Relaxed point defects in NaSi2P3 (C2/c)

Each is one defect in a periodic cell, named by the atoms that it adds and removes. Nearby atoms may have rearranged, and its site needn't be the most stable one. Unless it was free, the lattice is the bulk crystal's, which may come from another functional.

One P vacancy (Na16P47Si32, charge +1), relaxed in r2SCAN:
95
Lattice="0 -10.0603 0 -10.1967 0 0.0058 2.5601 0 -19.6139" pbc="T T T"
P -1.822 -8.08 -18.592
P -4.429 -5.635 -18.61
P -6.928 -3.067 -18.589
P 0.651 -0.609 -18.607
Na -6.63 -7.795 -18.372
Na -1.541 -2.774 -18.368
Na 0.338 -5.935 -18.318
Na -4.765 -0.916 -18.309
Si -0.62 -9.415 -17.294
Si -3.156 -6.877 -17.289
Si -5.711 -4.397 -17.296
Si 1.938 -1.852 -17.296
P -4.506 -8.239 -16.094
P -7.045 -5.758 -16.094
P 0.592 -3.215 -16.111
P -1.971 -0.704 -16.098
P 0.701 -8.099 -16.019
P -1.853 -5.547 -16.027
P -4.412 -3.068 -16.015
P -6.961 -0.53 -16.017
Si -3.19 -9.443 -14.714
Si -5.695 -6.916 -14.683
Si -0.679 -6.92 -14.675
Si 1.92 -4.43 -14.743
Si -5.805 -1.916 -14.665
Si -0.607 -1.873 -14.717
Si 1.894 -9.432 -14.629
Si -3.191 -4.385 -14.63
P -1.852 -8.276 -13.302
P -7.07 -8.08 -13.278
P 0.738 -5.748 -13.335
P -4.542 -5.564 -13.253
P -6.971 -3.3 -13.287
P -1.964 -3.002 -13.294
P -4.409 -0.734 -13.336
P 0.513 -0.546 -13.26
Si -0.576 -4.36 -12.174
Si -8.341 -1.952 -12.154
Si -5.752 -9.481 -12.109
Si -3.161 -6.907 -12.103
Na 0.406 -7.889 -11.108
Na -4.744 -2.891 -11.094
Na -2.28 -0.332 -11.09
Na -6.481 -6.112 -10.953
P -4.398 -8.257 -10.791
P -1.782 -5.666 -10.811
P -6.997 -0.772 -10.797
P -0.6 -9.489 -8.827
P -8.268 -6.924 -8.808
P -5.907 -4.257 -8.812
P -3.018 -2.049 -8.829
Na -6.07 -9.125 -8.502
Na -2.844 -7.244 -8.494
Na -0.915 -4.314 -8.38
Na -8.064 -1.936 -8.337
Si 0.649 -8.198 -7.524
Si -7.031 -5.638 -7.496
Si -4.453 -3.156 -7.539
Si -1.893 -0.66 -7.513
P -8.215 -9.542 -6.312
P -3.237 -9.35 -6.316
P -5.681 -7.008 -6.309
P -0.69 -6.833 -6.337
P -3.139 -4.532 -6.336
P -8.359 -4.304 -6.28
P -0.568 -2 -6.29
P -5.768 -1.776 -6.34
Si -7.052 -8.178 -4.93
Si -1.857 -8.182 -4.942
Si -4.458 -5.693 -4.927
Si 0.632 -5.655 -4.926
Si -1.971 -3.171 -4.943
Si -6.943 -3.132 -4.944
Si -9.549 -0.658 -4.916
Si -4.451 -0.613 -4.931
P -5.67 -9.337 -3.561
P -3.222 -7.015 -3.558
P -5.79 -4.499 -3.551
P -0.593 -4.323 -3.566
P -8.305 -1.973 -3.552
P -0.69 -9.533 -3.545
P -8.237 -6.841 -3.531
P -3.133 -1.815 -3.544
Si -9.566 -8.189 -2.315
Si -1.903 -5.663 -2.326
Si -4.466 -3.158 -2.325
Si -6.986 -0.621 -2.325
Na -2.859 -9.133 -1.316
Na -6.045 -7.267 -1.294
Na -7.95 -4.099 -1.318
Na -0.949 -2.233 -1.301
P -8.254 -9.419 -1.015
P -0.667 -6.952 -1.011
P -3.162 -4.39 -1.019
P -5.754 -1.914 -1.011

One P vacancy (Na16P47Si32, charge -1), loosely relaxed in r2SCAN:
95
Lattice="0 -10.0603 0 -10.1967 0 0.0058 2.5601 0 -19.6139" pbc="T T T"
P -6.747 -2.979 -18.654
P -1.635 -7.967 -18.589
P -4.284 -5.559 -18.594
P 0.796 -0.516 -18.598
Na 0.454 -5.804 -18.218
Na -2.148 -3.41 -18.242
Na -4.581 -0.845 -18.202
Na -7.281 -8.492 -17.988
Si -0.58 -9.412 -17.272
Si -3.125 -6.94 -17.288
Si -5.715 -4.431 -17.317
Si 2.008 -1.918 -17.348
P 0.602 -3.39 -16.368
P -2.056 -0.755 -16.303
P -4.515 -8.288 -16.105
P -7.057 -5.811 -16.126
P -1.817 -5.674 -15.998
P -4.448 -3.117 -16.015
P -7.199 -0.62 -15.794
P 0.726 -8.476 -15.659
Si -0.535 -1.905 -15.057
Si -3.162 -9.521 -14.763
Si 1.9 -4.44 -14.801
Si -3.13 -4.389 -14.683
Si -0.636 -7.013 -14.594
Si -5.709 -6.945 -14.646
Si -5.812 -1.958 -14.623
Si 1.21 -0.345 -14.399
P -1.888 -2.927 -13.509
P -1.829 -8.367 -13.276
P -7.047 -8.01 -13.266
P 0.73 -5.693 -13.328
P -4.441 -5.571 -13.307
P -7.098 -3.214 -13.274
P -4.403 -0.716 -13.334
Si -8.354 -1.54 -12.304
Si -0.614 -4.24 -12.224
Si -5.674 -9.293 -12.148
Si -3.111 -6.929 -12.074
Na 0.564 -7.836 -11.161
Na -2.023 -0.59 -11.176
Na -6.454 -6.119 -11.105
Na -4.857 -2.819 -11.134
P 0.335 -2.594 -11.025
P -1.742 -5.639 -10.884
P -6.949 -0.566 -10.893
P -4.272 -8.26 -10.743
P -0.678 -9.324 -8.803
P -8.221 -6.904 -8.786
P -5.763 -4.346 -8.791
Na -7.945 -2.258 -8.768
P -3.097 -1.94 -8.802
Na -6.057 -9.086 -8.556
Na -0.894 -3.987 -8.639
Na -2.848 -7.081 -8.509
Si 0.66 -8.143 -7.501
Si -7 -5.622 -7.471
Si -4.434 -3.124 -7.5
Si -1.899 -0.586 -7.509
P -8.201 -9.5 -6.295
P -3.227 -9.303 -6.271
P -5.662 -6.98 -6.262
P -0.668 -6.783 -6.298
P -3.102 -4.489 -6.308
P -8.333 -4.268 -6.264
P -0.562 -1.942 -6.287
P -5.78 -1.749 -6.33
Si -7.043 -8.151 -4.894
Si -1.832 -8.142 -4.909
Si -4.427 -5.657 -4.897
Si -9.545 -5.611 -4.888
Si -6.935 -3.095 -4.921
Si -1.938 -3.125 -4.921
Si -9.529 -0.622 -4.904
Si -4.455 -0.585 -4.914
P -0.661 -9.496 -3.515
P -5.677 -9.328 -3.523
P -3.209 -6.996 -3.524
P -8.215 -6.802 -3.496
P -5.766 -4.454 -3.532
P -0.579 -4.287 -3.524
P -8.311 -1.957 -3.532
P -3.119 -1.775 -3.533
Si -9.54 -8.152 -2.271
Si -1.891 -5.649 -2.293
Si -4.439 -3.118 -2.304
Si -7.003 -0.613 -2.288
Na -8.017 -4.225 -1.354
Na -2.867 -9.203 -1.307
Na -1 -2.297 -1.168
Na -6.081 -7.369 -1.143
P -8.242 -9.392 -0.96
P -0.622 -6.9 -0.966
P -3.141 -4.354 -0.996
P -5.716 -1.87 -0.994

One Na vacancy (Na15P48Si32, charge -1), loosely relaxed in r2SCAN:
95
Lattice="0 -10.0603 0 -10.1967 0 0.0058 2.5601 0 -19.6139" pbc="T T T"
P -1.833 -8.111 -18.637
P -4.458 -5.671 -18.615
P -6.934 -3.092 -18.638
P 0.637 -0.638 -18.625
Na -6.694 -7.85 -18.299
Na 0.348 -5.937 -18.256
Na -1.6 -2.818 -18.291
Na -4.75 -0.908 -18.261
Si -0.622 -9.42 -17.319
Si -3.143 -6.902 -17.315
Si -5.734 -4.405 -17.311
Si 1.95 -1.877 -17.33
P 0.603 -3.236 -16.151
P -4.477 -8.273 -16.137
P 0.683 -8.089 -16.06
P -7.078 -5.756 -16.111
P -1.828 -5.59 -16.056
P -4.405 -3.066 -16.086
P -1.944 -0.689 -16.088
P -6.937 -0.542 -16.088
Si -5.689 -6.938 -14.753
Si -3.162 -9.427 -14.697
Si 1.917 -9.423 -14.711
Si -3.18 -4.391 -14.708
Si 1.892 -4.433 -14.719
Si -5.774 -1.907 -14.694
Si -0.555 -1.879 -14.746
Si -0.675 -6.951 -14.643
P -7.052 -8.095 -13.361
P -4.553 -5.571 -13.364
P -1.938 -3.033 -13.379
P -4.369 -0.731 -13.352
P 0.714 -5.77 -13.304
P -6.958 -3.273 -13.322
P 0.586 -0.532 -13.336
P -1.851 -8.285 -13.245
Si -5.716 -9.458 -12.14
Si -3.233 -6.885 -12.121
Si -0.645 -4.383 -12.125
Si -8.274 -1.894 -12.128
Na -6.978 -5.993 -11.155
Na -4.467 -3.1 -11.151
Na -1.482 -0.703 -11.145
P -2.152 -5.414 -10.862
P -6.808 -0.827 -10.852
P -4.57 -8.093 -10.834
P 0.575 -3.066 -10.828
P -0.66 -9.418 -8.774
P -8.327 -6.868 -8.768
P -5.803 -4.359 -8.781
P -3.077 -1.969 -8.776
Na -2.762 -7.327 -8.668
Na -6.237 -9.039 -8.642
Na -0.844 -4.22 -8.5
Na -7.982 -2.209 -8.542
Si 0.63 -8.171 -7.494
Si -7.026 -5.651 -7.462
Si -4.449 -3.154 -7.502
Si -1.902 -0.629 -7.464
P -8.221 -9.529 -6.291
P -3.25 -9.333 -6.259
P -5.684 -7.017 -6.26
P -0.706 -6.821 -6.284
P -3.122 -4.517 -6.292
P -0.577 -1.994 -6.256
P -5.791 -1.786 -6.303
P -8.342 -4.299 -6.233
Si -7.064 -8.18 -4.894
Si -1.866 -8.174 -4.891
Si -4.454 -5.686 -4.898
Si 0.627 -5.646 -4.892
Si -1.969 -3.155 -4.899
Si -6.946 -3.13 -4.893
Si -9.549 -0.652 -4.898
Si -4.468 -0.613 -4.903
P -0.682 -9.53 -3.508
P -5.686 -9.346 -3.523
P -3.23 -7.001 -3.506
P -8.243 -6.836 -3.491
P -5.783 -4.497 -3.503
P -0.592 -4.314 -3.519
P -8.314 -1.96 -3.513
P -3.148 -1.804 -3.502
Si -9.568 -8.184 -2.275
Si -1.904 -5.654 -2.282
Si -4.464 -3.155 -2.28
Si -6.995 -0.621 -2.278
Na -2.859 -9.137 -1.308
Na -6.047 -7.263 -1.29
Na -7.953 -4.107 -1.306
Na -0.939 -2.208 -1.305
P -8.252 -9.406 -0.969
P -0.675 -6.954 -0.971
P -3.144 -4.366 -0.969
P -5.768 -1.925 -0.969

One Si vacancy (Na16P48Si31, charge -4), relaxed in r2SCAN:
95
Lattice="0 -10.0603 0 -10.1967 0 0.0058 2.5601 0 -19.6139" pbc="T T T"
P -2.336 -8.5 -18.597
P -4.735 -5.882 -18.607
P -7.292 -3.448 -18.577
P 0.401 -0.831 -18.617
Na 0.761 -5.534 -17.998
Na -1.759 -2.935 -17.992
Na -4.486 -0.521 -17.965
Na -6.968 -8.074 -17.894
Si -0.707 -9.411 -17.32
Si -3.306 -6.961 -17.293
Si -5.815 -4.485 -17.261
Si 1.93 -1.853 -17.301
P 0.694 -8.025 -16.374
P -6.935 -0.455 -16.275
P -1.922 -5.535 -16.212
P -4.411 -3.107 -16.135
P 0.576 -3.119 -15.995
P -1.932 -0.695 -15.964
P -4.587 -8.166 -15.904
P -7.034 -5.765 -15.888
Si -0.595 -6.921 -14.998
Si -5.827 -1.761 -14.925
Si -3.164 -9.385 -14.677
Si -3.188 -4.409 -14.719
Si -8.266 -4.33 -14.682
Si -0.544 -1.779 -14.504
Si -5.725 -6.88 -14.4
P -1.734 -8.172 -13.457
P 0.694 -5.774 -13.498
P -6.916 -3.086 -13.402
P -4.446 -0.692 -13.435
P -1.96 -3.102 -13.321
P -4.431 -5.498 -13.183
P -7.043 -7.964 -13.057
P 0.505 -0.464 -13.136
Si -0.547 -4.476 -12.166
Si -5.666 -9.365 -12.11
Si -3.042 -6.946 -12.111
Si -8.321 -1.832 -12.134
Na 0.664 -8.13 -11.47
Na -7.112 -5.548 -11.375
Na -4.692 -2.851 -11.367
Na -1.885 -0.534 -11.411
P 0.956 -3.46 -10.876
P -4.008 -8.508 -10.84
P -1.637 -5.839 -10.804
P -6.874 -0.708 -10.819
P -0.71 -9.378 -8.815
Na -6.034 -8.98 -8.793
P -8.228 -6.985 -8.802
P -5.7 -4.468 -8.809
Na -0.978 -3.895 -8.819
P -3.163 -1.933 -8.815
Na -7.846 -2.253 -8.665
Na -2.958 -7.047 -8.573
Si 0.644 -8.209 -7.521
Si -7.004 -5.694 -7.501
Si -4.442 -3.188 -7.512
Si -1.918 -0.632 -7.519
P -8.218 -9.579 -6.325
P -3.256 -9.363 -6.281
P -5.677 -7.039 -6.269
P -0.691 -6.854 -6.309
P -3.116 -4.545 -6.305
P -8.335 -4.333 -6.278
P -0.589 -2.002 -6.294
P -5.793 -1.839 -6.304
Si -7.064 -8.227 -4.923
Si -1.86 -8.207 -4.916
Si -4.448 -5.711 -4.896
Si 0.634 -5.671 -4.916
Si -6.954 -3.181 -4.9
Si -1.957 -3.183 -4.921
Si -9.546 -0.68 -4.915
Si -4.468 -0.646 -4.91
P -0.687 -9.56 -3.528
P -5.69 -9.373 -3.538
P -3.213 -7.032 -3.524
P -8.233 -6.876 -3.53
P -5.78 -4.527 -3.502
P -0.583 -4.332 -3.538
P -8.318 -2.002 -3.527
P -3.137 -1.84 -3.527
Si -9.564 -8.212 -2.294
Si -1.897 -5.676 -2.291
Si -4.456 -3.175 -2.278
Si -7.009 -0.646 -2.285
Na -6.059 -7.185 -1.237
Na -0.942 -2.138 -1.211
P -8.283 -9.45 -0.982
P -0.63 -6.944 -0.99
P -3.162 -4.418 -0.975
Na -7.895 -3.931 -0.994
P -5.744 -1.918 -0.976
Na -2.798 -8.915 -0.938

One Si vacancy (Na16P48Si31, charge -2), loosely relaxed in r2SCAN:
95
Lattice="0 -10.0603 0 -10.1967 0 0.0058 2.5601 0 -19.6139" pbc="T T T"
P -2.183 -8.374 -18.644
P -4.622 -5.736 -18.593
P 0.641 -0.607 -18.56
P -6.766 -2.79 -18.463
Na 0.003 -6.128 -18.296
Na -1.548 -2.821 -18.272
Na -4.394 -0.65 -18.14
Na -7.139 -8.085 -17.987
Si -0.672 -9.35 -17.294
Si -3.313 -6.985 -17.302
Si -5.749 -4.374 -17.243
Si 1.913 -1.807 -17.163
P 0.678 -8.018 -16.209
P 0.625 -3.4 -16.208
P -1.964 -5.587 -16.141
P -1.926 -0.76 -16.113
P -4.592 -8.33 -16.004
P -6.995 -5.784 -16.009
P -4.481 -3.024 -15.994
P -7.518 -0.499 -15.424
Si -0.664 -6.942 -14.848
Si -0.481 -1.978 -14.833
Si -3.172 -9.534 -14.702
Si -8.262 -4.489 -14.689
Si -3.183 -4.356 -14.7
Si -5.901 -1.95 -14.569
Si -5.674 -6.924 -14.54
P 1.054 -0.583 -13.907
P -1.748 -8.344 -13.396
P 0.668 -5.784 -13.39
P -1.912 -3.012 -13.4
P -4.42 -0.757 -13.303
P -7.033 -7.982 -13.195
P -4.382 -5.568 -13.245
P -6.954 -3.399 -13.182
Si -0.605 -4.372 -12.175
Si -8.274 -1.843 -12.224
Si -5.69 -9.347 -12.139
Si -3.023 -6.985 -12.119
Na 0.76 -8.098 -11.411
Na -4.771 -2.839 -11.16
Na -1.984 -0.597 -11.246
Na -6.352 -6.136 -11.094
P 0.371 -2.776 -10.943
P -6.986 -0.619 -10.873
P -4.158 -8.383 -10.8
P -1.682 -5.774 -10.834
P -0.683 -9.36 -8.82
P -8.249 -6.914 -8.808
P -5.771 -4.366 -8.79
P -3.119 -1.953 -8.801
Na -7.955 -2.264 -8.721
Na -6.063 -9.091 -8.636
Na -0.929 -4.06 -8.644
Na -2.857 -7.141 -8.546
Si 0.648 -8.169 -7.524
Si -7.017 -5.648 -7.485
Si -4.447 -3.145 -7.498
Si -1.901 -0.612 -7.519
P -8.215 -9.531 -6.314
P -3.243 -9.333 -6.287
P -5.681 -7.01 -6.279
P -0.689 -6.809 -6.319
P -3.115 -4.511 -6.309
P -8.348 -4.288 -6.273
P -0.576 -1.97 -6.288
P -5.794 -1.777 -6.317
Si -7.066 -8.177 -4.913
Si -1.849 -8.169 -4.927
Si -4.452 -5.679 -4.915
Si 0.632 -5.633 -4.915
Si -6.955 -3.124 -4.915
Si -1.959 -3.141 -4.923
Si -9.548 -0.639 -4.911
Si -4.464 -0.607 -4.914
P -0.685 -9.515 -3.524
P -5.689 -9.338 -3.537
P -3.217 -7.003 -3.545
P -8.244 -6.828 -3.518
P -5.789 -4.492 -3.53
P -0.588 -4.299 -3.541
P -8.318 -1.959 -3.529
P -3.136 -1.801 -3.523
Si -9.567 -8.17 -2.28
Si -1.9 -5.656 -2.313
Si -4.469 -3.147 -2.31
Si -7.01 -0.605 -2.282
Na -6.1 -7.177 -1.259
Na -2.841 -9.088 -1.186
Na -7.924 -3.991 -1.137
Na -0.983 -2.32 -1.069
P -8.256 -9.38 -0.972
P -0.653 -6.903 -0.978
P -3.175 -4.397 -1.004
P -5.754 -1.915 -0.994

One Si vacancy (Na16P48Si31, charge -3, atomic moments summing to 0.5 μB), relaxed in r2SCAN:
95
Lattice="0 -10.0603 0 -10.1967 0 0.0058 2.5601 0 -19.6139" pbc="T T T"
P -2.316 -8.484 -18.601
P -4.722 -5.88 -18.615
P -7.275 -3.441 -18.587
P 0.424 -0.813 -18.622
Na 0.762 -5.573 -18.05
Na -1.746 -2.935 -18.055
Na -6.969 -8.085 -17.957
Na -4.511 -0.532 -18.012
Si -0.694 -9.401 -17.33
Si -3.295 -6.954 -17.3
Si -5.807 -4.487 -17.276
Si 1.947 -1.849 -17.317
P 0.704 -8.046 -16.331
P -1.92 -5.534 -16.193
P -6.957 -0.449 -16.238
P -4.413 -3.103 -16.146
P 0.596 -3.131 -16.018
P -1.924 -0.696 -15.981
P -4.574 -8.189 -15.926
P -7.04 -5.774 -15.913
Si -0.599 -6.927 -14.982
Si -5.822 -1.772 -14.93
Si -3.157 -9.397 -14.678
Si -3.201 -4.397 -14.726
Si -8.263 -4.346 -14.688
Si -0.527 -1.79 -14.563
Si -5.727 -6.903 -14.448
P 0.693 -5.771 -13.485
P -1.741 -8.181 -13.441
P -6.891 -3.121 -13.41
P -4.435 -0.713 -13.437
P -1.957 -3.076 -13.315
P -4.452 -5.51 -13.184
P 0.532 -0.491 -13.1
P -7.018 -7.959 -12.993
Si -0.558 -4.462 -12.17
Si -5.64 -9.42 -12.092
Si -3.052 -6.944 -12.111
Si -8.234 -1.855 -12.125
Na 0.607 -8.075 -11.395
Na -7.177 -5.489 -11.302
Na -4.654 -2.892 -11.324
Na -1.927 -0.526 -11.331
P 0.878 -3.366 -10.866
P -4.047 -8.473 -10.822
P -1.661 -5.814 -10.806
P -6.825 -0.745 -10.787
P -0.705 -9.381 -8.817
P -8.232 -6.978 -8.804
P -5.718 -4.45 -8.813
P -3.15 -1.941 -8.819
Na -6.045 -8.981 -8.733
Na -0.982 -3.946 -8.747
Na -7.88 -2.227 -8.597
Na -2.942 -7.065 -8.535
Si 0.64 -8.202 -7.522
Si -7.004 -5.688 -7.5
Si -4.448 -3.178 -7.517
Si -1.917 -0.634 -7.518
P -8.22 -9.572 -6.325
P -3.256 -9.36 -6.286
P -5.678 -7.037 -6.273
P -0.694 -6.849 -6.31
P -3.121 -4.539 -6.313
P -8.338 -4.329 -6.282
P -0.585 -1.999 -6.297
P -5.794 -1.831 -6.306
Si -7.065 -8.221 -4.924
Si -1.861 -8.206 -4.918
Si -4.448 -5.709 -4.902
Si 0.632 -5.666 -4.918
Si -6.955 -3.178 -4.905
Si -1.96 -3.178 -4.928
Si -9.547 -0.676 -4.916
Si -4.466 -0.641 -4.913
P -0.687 -9.556 -3.528
P -5.691 -9.371 -3.542
P -3.216 -7.03 -3.531
P -8.236 -6.87 -3.533
P -5.778 -4.523 -3.51
P -0.588 -4.329 -3.546
P -8.318 -1.999 -3.534
P -3.138 -1.838 -3.53
Si -9.562 -8.208 -2.297
Si -1.901 -5.674 -2.298
Si -4.458 -3.172 -2.283
Si -7.01 -0.644 -2.29
Na -6.055 -7.181 -1.266
Na -0.948 -2.152 -1.24
P -8.279 -9.444 -0.987
Na -2.796 -8.928 -0.988
P -0.634 -6.941 -0.997
P -3.167 -4.418 -0.981
Na -7.888 -3.953 -1.04
P -5.749 -1.918 -0.981

One Si vacancy (Na16P48Si31, charge -1, atomic moments summing to 0.5 μB), loosely relaxed in r2SCAN:
95
Lattice="0 -10.0603 0 -10.1967 0 0.0058 2.5601 0 -19.6139" pbc="T T T"
P -2.103 -8.321 -18.675
P -4.512 -5.639 -18.587
P 0.708 -0.551 -18.544
P -6.74 -2.746 -18.444
Na 0.032 -6.139 -18.324
Na -1.491 -2.791 -18.316
Na -4.362 -0.648 -18.216
Na -7.191 -8.135 -18.085
Si -0.652 -9.333 -17.289
Si -3.245 -6.958 -17.33
Si -5.72 -4.343 -17.242
Si 1.955 -1.749 -17.147
P 0.684 -8.02 -16.176
P 0.669 -3.356 -16.179
P -4.539 -8.354 -16.087
P -6.993 -5.78 -16.064
P -1.925 -5.605 -16.068
P -1.906 -0.773 -16.126
P -4.481 -3 -15.967
P -7.514 -0.45 -15.284
Si -0.637 -6.975 -14.783
Si -0.508 -1.999 -14.805
Si -3.157 -9.552 -14.721
Si -5.638 -6.961 -14.666
Si -8.232 -4.507 -14.68
Si -3.209 -4.371 -14.691
Si -5.883 -1.963 -14.5
P 1.005 -0.629 -13.81
P -1.786 -8.368 -13.362
P -7.023 -8.176 -13.414
P -1.919 -3.064 -13.368
P 0.715 -5.803 -13.345
P -4.432 -5.627 -13.276
P -4.376 -0.774 -13.284
P -6.949 -3.423 -13.14
Si -8.298 -1.9 -12.168
Si -5.687 -9.408 -12.135
Si -3.079 -7.005 -12.108
Si -0.602 -4.413 -12.14
Na 0.739 -8.252 -11.382
Na -1.957 -0.659 -11.2
Na -6.499 -6.05 -11.122
Na -4.801 -2.787 -11.073
P 0.36 -2.83 -10.877
P -7.007 -0.628 -10.859
P -4.378 -8.234 -10.778
P -1.708 -5.824 -10.83
P -0.743 -9.308 -8.834
P -8.252 -6.909 -8.828
P -5.756 -4.374 -8.793
P -3.082 -1.982 -8.799
Na -7.953 -2.312 -8.665
Na -6.112 -9.141 -8.551
Na -0.904 -4.156 -8.572
Na -2.99 -7.081 -8.495
Si 0.627 -8.147 -7.545
Si -7.019 -5.648 -7.497
Si -4.443 -3.14 -7.502
Si -1.903 -0.602 -7.522
P -8.236 -9.514 -6.332
P -3.246 -9.325 -6.291
P -5.679 -6.995 -6.282
P -0.694 -6.784 -6.332
P -3.122 -4.497 -6.301
P -8.342 -4.281 -6.282
P -0.574 -1.955 -6.292
P -5.79 -1.767 -6.328
Si -7.074 -8.167 -4.931
Si -1.853 -8.146 -4.939
Si -4.452 -5.669 -4.907
Si 0.628 -5.615 -4.924
Si -6.956 -3.109 -4.924
Si -1.958 -3.124 -4.925
Si -9.549 -0.625 -4.916
Si -4.468 -0.593 -4.92
P -5.693 -9.318 -3.555
P -0.687 -9.493 -3.54
P -3.217 -6.994 -3.539
P -8.241 -6.811 -3.539
P -5.792 -4.476 -3.535
P -0.582 -4.277 -3.545
P -8.319 -1.947 -3.539
P -3.136 -1.781 -3.528
Si -9.559 -8.152 -2.301
Si -1.892 -5.637 -2.324
Si -4.465 -3.133 -2.321
Si -7.009 -0.59 -2.302
Na -2.844 -9.118 -1.265
Na -6.101 -7.177 -1.291
Na -7.931 -4.003 -1.188
Na -0.969 -2.309 -1.089
P -8.26 -9.371 -0.99
P -0.635 -6.88 -0.997
P -3.165 -4.377 -1.015
P -5.755 -1.899 -1.011

One interstitial P atom (Na16P49Si32, charge +1), loosely relaxed in r2SCAN:
97
Lattice="0 -10.0603 0 -10.1967 0 0.0058 2.5601 0 -19.6139" pbc="T T T"
P -2.987 -0.592 -18.806
P -1.968 -8.637 -18.682
Na -5.654 -1.076 -18.704
P -4.548 -5.91 -18.643
P -7.136 -3.45 -18.583
P 0.746 -0.818 -18.579
Na -6.867 -8.008 -18.198
Na 0.864 -5.46 -18.164
Na -1.741 -3.066 -18.077
Si -3.225 -7.149 -17.362
Si -0.532 -9.667 -17.25
Si -5.684 -4.559 -17.293
Si 1.955 -2.074 -17.23
P -1.776 -5.781 -16.26
P -4.331 -3.159 -16.152
P -4.48 -8.462 -16.066
P 0.765 -8.214 -16.133
P -6.878 -0.714 -16.066
P -6.977 -5.872 -16.017
P 0.641 -3.351 -15.962
P -1.851 -0.885 -15.954
Si -3.093 -4.538 -14.835
Si -3.087 -9.57 -14.666
Si -8.208 -9.538 -14.716
Si -5.587 -7.052 -14.683
Si -0.603 -7.04 -14.749
Si -5.661 -2.033 -14.671
Si -8.168 -4.536 -14.629
Si -0.484 -1.974 -14.571
P -4.404 -5.653 -13.377
P -1.924 -3.227 -13.372
P -1.76 -8.354 -13.315
P -6.989 -8.207 -13.339
P 0.761 -5.883 -13.344
P -4.289 -0.843 -13.299
P -6.835 -3.367 -13.244
P 0.697 -0.59 -13.24
Si -5.648 -9.548 -12.109
Si -3.096 -6.979 -12.125
Si -0.567 -4.511 -12.125
Si -8.165 -1.966 -12.072
Na 0.455 -7.907 -11.108
Na -6.595 -5.961 -11.084
Na -4.514 -3.035 -11.145
Na -1.579 -0.88 -11.103
P -4.454 -8.173 -10.847
P -1.783 -5.789 -10.802
P 0.6 -3.132 -10.842
P -6.774 -0.836 -10.772
P -0.715 -9.292 -8.806
P -8.213 -6.886 -8.778
P -5.856 -4.204 -8.793
P -3.168 -1.836 -8.781
Na -6.058 -9.13 -8.528
Na -2.963 -7.173 -8.523
Na -1.017 -4.052 -8.531
Na -8.106 -2.082 -8.494
Si 0.611 -8.075 -7.515
Si -7.039 -5.526 -7.483
Si -4.505 -3.035 -7.489
Si -1.944 -0.518 -7.496
P -0.754 -6.684 -6.368
P -8.253 -9.422 -6.308
P -3.285 -9.221 -6.286
P -8.382 -4.159 -6.277
P -0.613 -1.851 -6.267
P -5.831 -1.664 -6.278
P -5.683 -6.835 -6.25
P -3.182 -4.368 -6.247
Si -7.085 -8.037 -4.954
Si 0.567 -5.507 -4.969
Si -1.909 -8.021 -4.941
Si -7.014 -2.997 -4.882
Si -2.004 -2.995 -4.902
Si -4.499 -0.478 -4.907
Si 0.602 -0.51 -4.91
Si -4.508 -5.51 -4.83
P -5.711 -9.173 -3.567
P -8.275 -6.672 -3.6
P -0.635 -4.192 -3.558
P -0.722 -9.355 -3.542
P -3.259 -6.878 -3.509
P -8.405 -1.833 -3.503
P -3.139 -1.622 -3.491
P -5.848 -4.305 -3.42
Si -9.584 -7.991 -2.358
Si -7.109 -0.386 -2.39
Si -1.943 -5.521 -2.303
Si -4.431 -2.975 -2.267
Na -5.702 -6.904 -1.446
Na -8.43 -4.589 -1.393
Na -0.972 -2.23 -1.322
Na -2.523 -8.995 -1.188
P -8.194 -9.088 -1.041
P -0.608 -6.726 -0.997
P -3.218 -4.297 -0.952
P -5.893 -1.689 -1.026
